Relaxed structures from a DFT study of an O vacancy near the interface of amorphous Al2O3 on amorphous In3GaZn2O8

They can include metastable forms and reference structures, such as a clean host or a free molecule. Learned potentials proposed many of the starting structures, and made any amorphous part.

A reaction's end (Al52Ga10H2In30O157Zn20), relaxed in r2SCAN:
271
Lattice="11 0 0 0 11 0 0 0 26.1985" pbc="T T T"
O 7.54 9.454 0.247
O 0.363 10.106 0.184
In 8.252 3.507 0.359
In 2.53 3.788 0.587
O 5.559 7.119 0.561
Zn 3.565 0.409 0.785
Zn 6.942 0.215 0.87
O 9.239 5.2 0.943
Ga 5.724 5.239 1.039
In 3.503 7.48 1.093
In 9.4 9.152 1.119
O 5.958 3.189 1.153
O 1.359 7.76 1.16
O 3.844 5.238 1.389
In 0.101 6.068 1.425
Zn 0.027 2.541 1.583
O 9.167 2.295 1.741
O 3.272 9.723 1.715
O 3.275 2.12 1.88
Zn 1.338 9.757 1.946
O 1.014 4.085 2.263
O 9.42 7.518 2.421
O 5.835 0.166 2.457
O 0.838 0.891 2.523
O 8.816 10.596 2.555
O 6.52 5.655 2.734
Zn 8.444 5.758 2.651
In 5.301 2.171 2.835
O 3.979 7.308 3.147
Ga 2.31 1.638 3.431
Zn 4.116 5.251 3.391
Ga 10.307 0.206 3.461
In 4.308 9.557 3.537
Zn 8.847 2.818 3.559
O 0.565 6.613 3.628
O 0.197 9.53 3.574
O 7.138 2.059 3.961
O 9.421 4.602 3.999
Ga 10.144 7.797 4.143
O 3.57 0.505 4.216
O 4.682 3.606 4.214
O 6.169 8.996 4.171
In 7.257 10.786 4.196
In 0.624 4.543 4.328
Zn 2.33 7.223 4.268
O 9.999 1.56 4.62
In 6.4 6.962 4.556
O 1.749 2.682 4.835
O 2.648 5.397 4.807
O 8.499 7.222 5.04
O 3.002 8.822 5.159
Zn 1.194 9.535 5.286
O 8.774 10.254 5.649
In 6.313 2.954 5.682
O 6.779 5.08 5.694
O 10.81 8.228 5.876
Zn 4.251 0.6 6.027
O 6.299 0.614 5.986
In 8.908 5.136 6.042
In 3.178 3.984 6.124
O 0.06 4.944 6.32
O 5.261 7.135 6.342
Zn 1.229 1.643 6.441
In 9.117 1.146 6.518
O 4.473 2.462 6.612
O 1.378 10.724 6.739
O 8.187 3.117 6.761
Zn 0.348 6.701 7.041
In 8.82 8.554 6.959
In 3.928 8.42 7.138
Zn 5.879 5.635 7.365
O 10.72 1.773 7.566
O 2.08 3.012 7.644
O 9.309 6.56 7.624
O 4.284 10.457 7.624
O 1.839 7.882 7.719
In 6.377 0.012 8.05
O 4.232 4.836 8.143
Ga 0.945 9.581 8.089
O 7.2 9.044 8.26
O 8.295 0.853 8.444
In 3.915 2.713 8.709
O 10.253 9.132 8.682
O 5.906 2.002 8.85
In 7.799 2.985 8.902
In 0.33 3.09 8.959
O 6.916 5.02 8.973
Zn 8.711 5.847 9.296
O 4.217 8.238 9.367
Zn 2.406 7.529 9.616
O 9.577 4.09 9.713
O 1.705 9.844 9.755
In 3.804 10.283 9.841
O 3.078 1.259 10.015
In 5.052 5.218 10.121
O 1.827 3.645 10.301
O 0.639 6.924 10.266
O 5.794 10.713 10.336
In 9.021 0.296 10.405
Ga 10.382 8.265 10.357
In 7.33 9.131 10.412
O 10.654 1.6 10.51
O 8.712 7.369 10.557
Zn 1.234 0.499 10.654
O 4.578 3.313 10.804
Zn 5.929 1.748 10.915
O 7.877 2.12 10.945
O 3.278 6.27 10.967
In 1.431 5.351 11.345
Ga 2.969 2.637 11.518
O 6.026 6.229 11.635
In 9.507 3.115 11.847
O 10.635 9.391 11.812
In 4.574 7.672 11.929
Zn 7.931 6.377 12.102
O 3.6 9.573 12.073
O 1.917 1.306 12.315
O 6.318 8.853 12.371
O 0.08 4.344 12.584
O 5.101 1.412 12.732
O 8.248 4.593 12.749
Zn 5.313 10.527 12.729
O 2.746 4.077 12.894
O 9.904 1.413 13.316
Ga 10.056 8.765 13.413
O 8.632 7.574 13.519
Ga 0.7 1.12 13.637
In 2.312 9.076 13.602
Al 1.248 3.977 13.835
Zn 3.983 5.253 13.851
O 3.644 7.26 13.871
O 0.613 7.867 13.99
O 5.547 4.102 14.12
Ga 5.69 2.227 14.219
Al 7.328 4.278 14.171
In 7.066 8.571 14.392
H 9.725 4.597 14.492
O 1.183 10.608 14.521
O 7.532 2.542 14.58
O 6.223 10.428 14.602
O 1.041 2.544 14.746
O 9.378 9.812 14.859
O 1.381 5.262 14.968
In 8.983 1.081 15.18
H 9.889 4.362 15.184
O 7.366 5.582 15.409
Al 0.699 6.815 15.397
O 3.097 9.26 15.6
O 5.668 7.605 15.838
O 5.16 1.577 15.909
O 4.043 5.707 15.91
Al 3.71 7.566 15.862
O 10.129 7.106 16.15
Al 6.033 0.045 16.219
Al 1.809 10.351 16.223
Al 5.761 5.705 16.331
O 2.896 3.382 16.424
Al 9.758 8.901 16.352
Al 1.187 2.508 16.546
O 2.018 6.995 16.532
O 10.284 1.964 16.627
Al 2.383 5.096 16.564
Al 8.512 6.404 16.576
O 7.732 0.266 16.744
O 8.076 8.252 16.684
O 1.966 0.96 16.89
Al 4.429 2.796 17.013
O 0.289 9.594 16.96
O 0.498 4.107 17.203
O 5.685 4.093 17.251
O 5.441 9.811 17.332
Al 6.41 8.235 17.449
Al 9.775 3.413 17.526
O 8.83 4.941 17.524
O 6.768 6.353 17.823
O 7.986 2.675 17.879
O 4.061 7.676 17.89
Al 7.231 4.214 18.135
O 2.585 10.099 18.205
Al 7.872 1.02 18.355
O 2.544 5.19 18.371
Al 4.113 9.343 18.399
O 4.166 1.867 18.469
Al 2.478 0.979 18.734
Al 0.836 9.498 18.693
O 1.373 2.427 18.843
Al 2.724 6.87 18.8
Al 1.133 4.265 19.036
O 6.43 0.448 19.205
O 1.331 7.876 19.169
O 6.764 8.464 19.205
O 9.314 0.704 19.341
O 10.068 3.321 19.316
O 10.149 8.971 19.288
O 0.016 5.603 19.481
O 0.788 0.09 19.585
Al 10.846 1.725 19.6
Al 7.187 6.736 19.648
O 7.436 4.65 19.854
O 8.902 6.706 19.933
Al 10.675 7.311 19.901
Al 5.019 1.413 19.99
Al 9.402 4.926 19.993
O 4.516 9.29 20.167
Al 6.357 9.885 20.34
Al 9.468 10.213 20.298
O 3.31 0.746 20.433
O 3.418 6.712 20.462
O 5.901 6.319 20.804
O 5.856 2.741 20.943
O 1.848 4.205 20.85
O 7.956 10.1 21.099
O 0.409 1.813 21.317
Al 6.064 4.565 21.287
Al 4.794 7.679 21.267
O 5.529 0.266 21.433
Al 0.937 0.107 21.499
Al 2.917 5.435 21.555
O 0.084 7.346 21.633
O 2.023 9.722 21.56
Al 3.748 10.346 21.55
O 9.723 4.647 21.718
O 10.389 10.329 21.77
O 6.167 8.68 21.954
Al 1.367 3.03 22.074
O 4.335 4.521 22.157
Al 6.427 1.601 22.29
Al 1.653 8.08 22.389
O 3.621 8.251 22.547
O 8.111 2.136 22.641
Al 0.104 5.701 22.558
O 1.9 6.254 22.739
Al 7.531 9.475 22.699
O 7.119 4.758 22.793
Al 8.674 3.861 22.89
O 2.759 2.352 22.977
O 0.645 4.01 23.291
O 3.93 10.843 23.352
O 0.999 0.344 23.458
Al 4.117 3.365 23.493
O 8.968 8.834 23.518
Al 10.438 9.951 23.479
O 7.012 0.008 23.605
O 5.554 2.329 23.678
Al 2.62 0.838 23.905
O 0.712 8.725 23.869
O 10.065 5.872 23.993
O 4.998 6.397 23.998
Al 6.532 5.703 24.208
Al 4.135 7.862 24.185
Al 8.425 1.355 24.254
Al 5.378 10.753 24.392
O 9.239 3.362 24.527
Al 9.287 7.33 24.499
O 9.793 0.29 24.573
O 7.563 7.037 24.827
O 5.399 9.035 24.784
Al 10.937 4.039 24.9
O 3.988 3.391 25.267
O 2.816 8.044 25.326
Al 0.47 0.688 25.375
O 6.552 4.547 25.545
O 2.289 0.759 25.587
Al 5.649 2.57 25.603
Al 1.014 8.417 25.642
O 7.421 1.743 25.67
O 5.145 0.742 25.842
O 0.324 2.434 25.812
Al 6.562 8.163 25.809
O 1.011 5.015 25.942
O 10.243 7.813 25.885

A reaction's end (Al52Ga10H2In30O157Zn20), relaxed in r2SCAN:
271
Lattice="11 0 0 0 11 0 0 0 26.1985" pbc="T T T"
O 0.363 10.129 0.202
In 8.297 3.488 0.338
O 7.536 9.447 0.264
In 2.54 3.784 0.62
O 5.579 7.117 0.623
Zn 3.558 0.402 0.777
Zn 6.912 0.203 0.855
O 9.262 5.169 0.988
Ga 5.742 5.228 1.07
In 3.507 7.468 1.106
In 9.402 9.155 1.125
O 5.961 3.174 1.181
O 1.364 7.783 1.177
O 3.861 5.229 1.434
In 0.111 6.082 1.417
Zn 0.043 2.501 1.593
O 9.179 2.254 1.731
O 3.29 9.73 1.728
O 3.303 2.094 1.907
Zn 1.355 9.765 1.946
O 1.044 4.03 2.269
O 9.453 7.491 2.405
O 5.863 0.115 2.482
O 0.874 0.861 2.567
O 8.841 10.559 2.59
Zn 8.474 5.718 2.686
In 5.313 2.132 2.841
O 6.544 5.636 2.774
O 4.008 7.321 3.162
Zn 4.156 5.241 3.427
Ga 10.332 0.166 3.492
Ga 2.356 1.604 3.454
Zn 8.88 2.766 3.547
In 4.356 9.558 3.523
O 0.624 6.574 3.594
O 0.229 9.496 3.583
O 7.155 2.013 3.954
O 9.463 4.544 4.026
Ga 10.213 7.76 4.101
O 4.72 3.579 4.245
In 7.307 10.763 4.211
O 3.664 0.52 4.261
In 0.681 4.518 4.309
Zn 2.372 7.202 4.278
O 6.173 9.002 4.3
O 9.997 1.52 4.631
In 6.453 6.945 4.566
O 1.803 2.666 4.847
O 2.698 5.371 4.839
O 8.562 7.196 5.003
O 3.001 8.854 5.145
Zn 1.198 9.547 5.306
In 6.36 2.961 5.641
O 8.863 10.23 5.634
O 6.886 5.064 5.703
O 10.892 8.151 5.84
Zn 4.402 0.595 6.055
O 6.454 0.602 6.082
In 3.192 3.915 6.15
In 9.008 5.023 6.073
O 0.165 4.949 6.298
O 5.181 6.987 6.264
Zn 1.18 1.652 6.418
In 9.136 1.078 6.572
O 4.588 2.454 6.667
O 8.113 3.029 6.832
In 8.916 8.465 6.831
O 1.2 10.757 6.767
Zn 0.451 6.67 7.041
In 3.968 8.408 7.039
O 10.601 2.271 7.254
Zn 5.86 5.527 7.31
O 9.361 6.48 7.614
O 4.376 10.438 7.65
O 2.164 2.848 7.697
O 1.901 7.883 7.711
O 7.174 8.871 7.951
O 4.191 4.768 8.123
Ga 0.958 9.548 8.102
In 6.521 10.904 8.112
O 10.227 9.12 8.548
O 8.422 0.715 8.62
In 4.001 2.625 8.73
In 7.802 2.872 8.929
In 0.367 3.004 8.958
O 6.839 4.917 8.964
O 5.938 1.822 9.072
Zn 8.645 5.736 9.218
O 4.412 8.131 9.169
O 9.541 4.035 9.711
Zn 2.431 7.684 9.656
O 1.895 9.717 9.704
In 6.561 8.204 9.805
In 3.997 10.226 9.866
O 10.946 1.23 10.009
O 3.264 1.202 10.098
In 4.897 5.289 10.055
O 0.566 7.07 10.199
Ga 10.136 8.214 10.175
O 6.097 10.208 10.332
O 1.73 3.708 10.354
O 8.508 7.311 10.381
Zn 1.486 0.384 10.624
In 9.209 0.416 10.658
O 4.511 3.41 10.87
O 7.954 2.096 11.04
O 3.231 6.394 10.984
Zn 5.954 1.977 11.07
O 6.002 6.654 11.166
In 1.377 5.516 11.295
O 9.933 9.572 11.419
Ga 2.859 2.713 11.544
In 9.321 3.634 11.839
O 3.679 9.526 11.974
Zn 7.851 6.751 12.227
O 1.935 1.262 12.306
H 10.492 2.461 12.382
In 4.47 7.524 12.358
O 7.83 4.828 12.619
O 10.881 4.994 12.569
Zn 5.579 10.345 12.55
O 5.288 1.198 12.673
O 2.506 4.053 12.931
O 6.173 8.593 12.922
O 9.914 0.395 13.236
Ga 9.985 9.314 13.375
Ga 0.579 1.185 13.524
O 8.729 7.877 13.494
In 2.444 9.439 13.683
Al 0.898 4.206 13.761
O 0.581 8.321 13.806
O 3.328 7.517 14.032
O 5.505 3.735 14.084
Al 7.215 4.233 14.153
Ga 5.918 1.851 14.258
O 7.711 2.503 14.44
Zn 3.75 4.402 14.391
O 0.695 2.696 14.596
O 1.311 10.9 14.626
In 7.224 8.719 14.716
O 6.493 10.751 14.708
H 9.505 4.74 14.88
O 1.256 5.421 14.915
Al 0.738 7.106 15.126
O 9.326 9.847 15.112
In 8.961 0.952 15.243
O 7.196 5.604 15.327
O 3.147 9.469 15.736
O 3.982 5.785 15.866
Al 8.933 5.88 15.891
Al 3.639 7.69 15.893
O 5.607 7.691 15.949
O 5.164 1.59 15.986
O 10.156 7.191 15.969
O 2.883 3.511 16.174
Al 1.811 10.506 16.329
Al 6.081 0.112 16.396
Al 1.033 2.585 16.378
Al 5.696 5.858 16.398
O 1.93 7.147 16.432
Al 2.206 5.254 16.53
Al 9.734 8.868 16.528
O 10.214 2.021 16.615
O 8.018 8.413 16.766
O 7.746 0.382 16.922
O 1.896 1.159 16.945
Al 4.396 2.888 16.964
O 0.298 9.665 17.011
O 0.494 4.134 17.178
O 5.639 4.168 17.196
O 8.794 5.03 17.428
O 5.45 9.847 17.424
Al 9.688 3.467 17.525
Al 6.438 8.238 17.545
O 7.919 2.827 17.948
O 3.925 7.76 17.92
O 6.56 6.358 17.983
Al 7.175 4.424 18.111
O 2.555 10.27 18.248
O 2.459 5.283 18.326
Al 4.055 9.421 18.402
Al 7.837 1.187 18.47
O 4.104 2.045 18.477
Al 0.817 9.592 18.738
Al 2.449 1.142 18.767
Al 2.676 6.932 18.867
O 1.35 2.532 19.013
Al 1.079 4.334 19.047
O 6.371 0.563 19.245
O 1.306 7.97 19.222
O 10.045 3.42 19.311
O 6.737 8.511 19.299
O 10.104 9.043 19.285
O 9.269 0.838 19.452
O 10.972 5.687 19.473
O 0.719 0.163 19.654
Al 10.813 1.828 19.682
Al 7.166 6.779 19.707
O 7.436 4.74 19.88
Al 10.635 7.386 19.935
Al 4.98 1.534 19.985
Al 9.374 5.003 20.049
O 8.878 6.781 20.056
O 4.474 9.374 20.187
Al 9.446 10.294 20.316
O 3.303 0.859 20.441
Al 6.321 9.967 20.361
O 3.408 6.749 20.488
O 1.811 4.313 20.894
O 5.891 6.388 20.901
O 5.843 2.832 20.955
O 7.929 10.166 21.119
Al 6.062 4.64 21.321
Al 4.772 7.757 21.273
O 0.352 1.875 21.408
Al 0.891 0.163 21.548
O 5.503 0.356 21.468
Al 3.738 10.463 21.546
Al 2.915 5.497 21.613
O 2.027 9.81 21.603
O 0.107 7.392 21.653
O 9.732 4.665 21.759
O 10.362 10.348 21.804
O 6.114 8.767 21.993
Al 1.367 3.091 22.09
O 4.321 4.566 22.204
Al 6.392 1.699 22.281
Al 1.663 8.134 22.414
Al 0.129 5.742 22.583
O 3.6 8.253 22.579
O 8.089 2.139 22.695
Al 7.525 9.484 22.697
O 7.122 4.769 22.827
O 1.906 6.313 22.798
Al 8.679 3.865 22.926
O 2.755 2.381 22.989
O 0.682 4.063 23.329
O 3.915 10.871 23.373
O 0.973 0.384 23.503
Al 4.101 3.401 23.527
O 8.954 8.833 23.523
Al 10.419 9.95 23.502
O 5.544 2.368 23.701
O 7.01 10.974 23.663
Al 2.606 0.871 23.924
O 0.717 8.765 23.893
O 10.115 5.929 24.023
O 4.993 6.39 24.091
Al 8.33 1.225 24.248
Al 6.534 5.699 24.247
Al 4.119 7.854 24.205
Al 5.357 10.738 24.403
Al 9.283 7.347 24.514
O 9.763 0.273 24.6
O 9.256 3.475 24.563
O 5.37 9.03 24.826
Al 10.95 4.091 24.919
O 7.566 7.035 24.858
O 3.984 3.398 25.303
Al 0.453 0.71 25.375
O 2.811 8.05 25.354
O 2.281 0.791 25.608
Al 5.654 2.585 25.622
O 6.558 4.539 25.582
O 7.418 1.742 25.676
Al 1.017 8.438 25.657
O 0.316 2.455 25.823
Al 6.55 8.155 25.83
O 5.15 0.741 25.854
O 10.244 7.835 25.898
O 1.039 5.038 25.976
